Relaxed surfaces of Mg3Co2Ga7 (C2/c)

Miller indices refer to the conventional cell with roughly a = 9.0 Å, b = 9.4 Å, c = 9.3 Å, beta = 93.8°. A slab's termination, or an adsorbate's site, needn't be the most stable one. Unless it was free, the lattice is the bulk crystal's, which may come from another functional.

A (010) slab with N added as an adsorbate (8 Co, 28 Ga, 12 Mg and 1 N atoms), relaxed in RPBE with the first 28 atoms held:
49
Lattice="9.1901 0 0 -0.5764 9.4781 0 0 0 22.8737" pbc="T T F"
Ga 3.305 4.918 6.121
Mg 7.197 6.511 6.074
Mg 1.128 7.706 6.074
Ga 5.021 9.299 6.121
Ga 0.368 4.914 6.583
Ga 7.958 9.303 6.583
Ga 1.971 1.021 6.847
Ga 6.931 3.718 6.847
Mg 4.451 2.37 6.924
Co 6.874 1.372 7.572
Co 2.028 3.367 7.572
Ga 4.163 7.109 7.591
Ga -0.144 2.37 7.797
Co 1.995 6.152 8.024
Co 6.331 8.065 8.024
Ga 6.29 5.649 8.597
Ga 2.036 8.568 8.597
Mg -0.432 7.109 8.883
Ga 5.204 0.165 8.988
Ga 3.698 4.574 8.988
Ga 8.072 0.239 9.47
Ga 0.83 4.5 9.47
Mg 2.655 1.864 9.668
Mg 6.247 2.875 9.668
Mg 2.367 6.603 10.706
Mg 5.959 7.614 10.706
Ga 7.784 4.978 10.904
Ga 0.542 9.239 10.904
Ga 4.905 4.906 11.398
Ga 3.399 9.312 11.377
Mg 9.023 2.358 11.584
Ga 6.514 0.898 11.736
Ga 2.284 3.847 11.743
Co 6.596 3.321 12.344
Co 2.256 1.411 12.405
Ga -0.392 7.031 12.429
Ga 4.422 2.381 12.748
Co 6.609 6.082 12.834
Co 1.72 8.114 12.773
Mg 4.172 7.101 13.361
Ga 1.7 5.802 13.539
Ga 8.277 4.506 13.818
Ga 0.753 0.183 13.868
Ga 6.776 8.107 13.969
Ga 3.71 0.146 14.202
Mg 1.586 3.092 14.313
Ga 5.318 4.54 14.298
Mg 7.198 1.822 14.393
N 8.224 0.118 14.681

A (010) slab with N added as an adsorbate (8 Co, 28 Ga, 12 Mg and 1 N atoms), relaxed in RPBE with the first 28 atoms held:
49
Lattice="9.1901 0 0 -0.5764 9.4781 0 0 0 22.8737" pbc="T T F"
Ga 3.305 4.918 6.121
Mg 7.197 6.511 6.074
Mg 1.128 7.706 6.074
Ga 5.021 9.299 6.121
Ga 0.368 4.914 6.583
Ga 7.958 9.303 6.583
Ga 1.971 1.021 6.847
Ga 6.931 3.718 6.847
Mg 4.451 2.37 6.924
Co 6.874 1.372 7.572
Co 2.028 3.367 7.572
Ga 4.163 7.109 7.591
Ga -0.144 2.37 7.797
Co 1.995 6.152 8.024
Co 6.331 8.065 8.024
Ga 6.29 5.649 8.597
Ga 2.036 8.568 8.597
Mg -0.432 7.109 8.883
Ga 5.204 0.165 8.988
Ga 3.698 4.574 8.988
Ga 8.072 0.239 9.47
Ga 0.83 4.5 9.47
Mg 2.655 1.864 9.668
Mg 6.247 2.875 9.668
Mg 2.367 6.603 10.706
Mg 5.959 7.614 10.706
Ga 7.784 4.978 10.904
Ga 0.542 9.239 10.904
Ga 3.363 9.232 11.29
Ga 4.908 4.984 11.42
Mg -0.107 2.411 11.582
Ga 6.748 0.912 11.701
Ga 2.278 3.89 11.789
Co 6.614 3.291 12.339
Co 2.304 1.399 12.405
Ga 4.422 2.434 12.403
Ga -0.37 7.022 12.637
Co 6.635 6.093 12.808
Co 1.742 8.11 12.81
Ga 1.871 5.801 13.576
Ga 6.653 8.455 13.571
Ga 0.561 0.195 13.747
Ga 8.218 4.449 13.842
Mg 4.289 7.234 13.822
Ga 3.71 0.213 14.045
Ga 5.331 4.547 14.244
Mg 1.468 3.018 14.324
Mg 6.516 1.598 14.436
N 4.974 9.216 14.545

A (010) slab (8 Co, 28 Ga and 12 Mg atoms), relaxed in RPBE with the first 28 atoms held:
48
Lattice="9.1901 0 0 -0.5764 9.4781 0 0 0 22.8737" pbc="T T F"
Ga 3.305 4.918 6.121
Mg 7.197 6.511 6.074
Mg 1.128 7.706 6.074
Ga 5.021 9.299 6.121
Ga 0.368 4.914 6.583
Ga 7.958 9.303 6.583
Ga 1.971 1.021 6.847
Ga 6.931 3.718 6.847
Mg 4.451 2.37 6.924
Co 6.874 1.372 7.572
Co 2.028 3.367 7.572
Ga 4.163 7.109 7.591
Ga -0.144 2.37 7.797
Co 1.995 6.152 8.024
Co 6.331 8.065 8.024
Ga 6.29 5.649 8.597
Ga 2.036 8.568 8.597
Mg -0.432 7.109 8.883
Ga 5.204 0.165 8.988
Ga 3.698 4.574 8.988
Ga 8.072 0.239 9.47
Ga 0.83 4.5 9.47
Mg 2.655 1.864 9.668
Mg 6.247 2.875 9.668
Mg 2.367 6.603 10.706
Mg 5.959 7.614 10.706
Ga 7.784 4.978 10.904
Ga 0.542 9.239 10.904
Ga 4.919 4.905 11.392
Ga 3.408 9.312 11.394
Mg 9.045 2.368 11.493
Ga 6.573 0.906 11.772
Ga 2.324 3.834 11.772
Co 2.283 1.417 12.348
Co 6.618 3.321 12.349
Ga -0.43 7.109 12.598
Ga 4.449 2.372 12.785
Co 6.593 6.112 12.805
Co 1.738 8.105 12.804
Mg 4.165 7.113 13.445
Ga 1.695 5.756 13.532
Ga 6.64 8.46 13.534
Ga 0.649 0.183 13.776
Ga 8.253 4.552 13.783
Ga 3.58 0.177 14.257
Mg 7.471 1.768 14.302
Mg 1.429 2.97 14.303
Ga 5.319 4.563 14.256
